Computed properties of Y6O3N2 (C2/m)

Y6O3N2 was derived from Sc6N5 (C2/m; itself a constructed crystal) by replacing 60% of the N by O in an ordered pattern, then replacing Sc by Y.

We optimised the atoms and lattice with plane-wave r2SCAN, keeping the symmetry. For comparison we relaxed it with the hybrid HSE06, PBEsol and the machine-learned potential SevenNet-l3i5.

Computing times, on virtual CPUs of a shared AMD EPYC server
Method | k-points | One run
r2SCAN | 7×7×7 | 93 s on 1 CPU
PBEsol | 7×7×7 | 74 s on 1 CPU
r2SCAN (second run) | 7×7×7 | 77 s on 1 CPU
HSE06 | 7×7×7 | 1.9 min on 8 CPUs
SevenNet-l3i5 | n/a | under 1 s on 1 CPU
One run is the wall time to compute the 11-atom cell from scratch, at fixed geometry with those k-points, plus any analysis of its bands, orbitals and charges, which differs between methods.

HSE06 tends to make a metal's bands too wide and its moments too large, so a GGA is often nearer to measurement. The density of states is a broadened average over interpolated bands, and can be 20% or more from the value at the Fermi level itself.

data_Y6O3N2
_symmetry_space_group_name_H-M 'C2/m'
_symmetry_Int_Tables_number 12
_cell_length_a 5.96
_cell_length_b 10.319
_cell_length_c 5.97
_cell_angle_alpha 90
_cell_angle_beta 109.5
_cell_angle_gamma 90
loop_
_atom_site_label
_atom_site_fract_x
_atom_site_fract_y
_atom_site_fract_z
O1 0 0 0
N1 0 0.3333 0
O2 0 0.1672 0.5
Y1 0.7517 0 0.2369
Y2 0.245 0.1732 0.2423

Property | Method and value
Formation energy (eV/atom) | r2SCAN gives −2.424, HSE06 gives −2.281, PBEsol gives −2.349, SevenNet-l3i5 gives −2.193
Volume per atom (Å³) | r2SCAN gives 15.73, HSE06 gives 15.59, PBEsol gives 15.33, SevenNet-l3i5 gives 16.00
Bulk modulus (GPa) | PBEsol gives 137, SevenNet-l3i5 gives 133
Density of states within 0.4 eV of E_F (states/eV per atom) | r2SCAN gives 0.34, HSE06 gives 0.29, PBEsol gives 0.33
Shear modulus (GPa) | PBEsol gives 87, SevenNet-l3i5 gives 60
Debye temperature from elasticity (K) | PBEsol gives 506, SevenNet-l3i5 gives 428

It has no band gap in r2SCAN, and the states at the Fermi level are mainly Y d. It has none in HSE06 either.

At 0 K, PBEsol finds no imaginary vibration at the zone centre.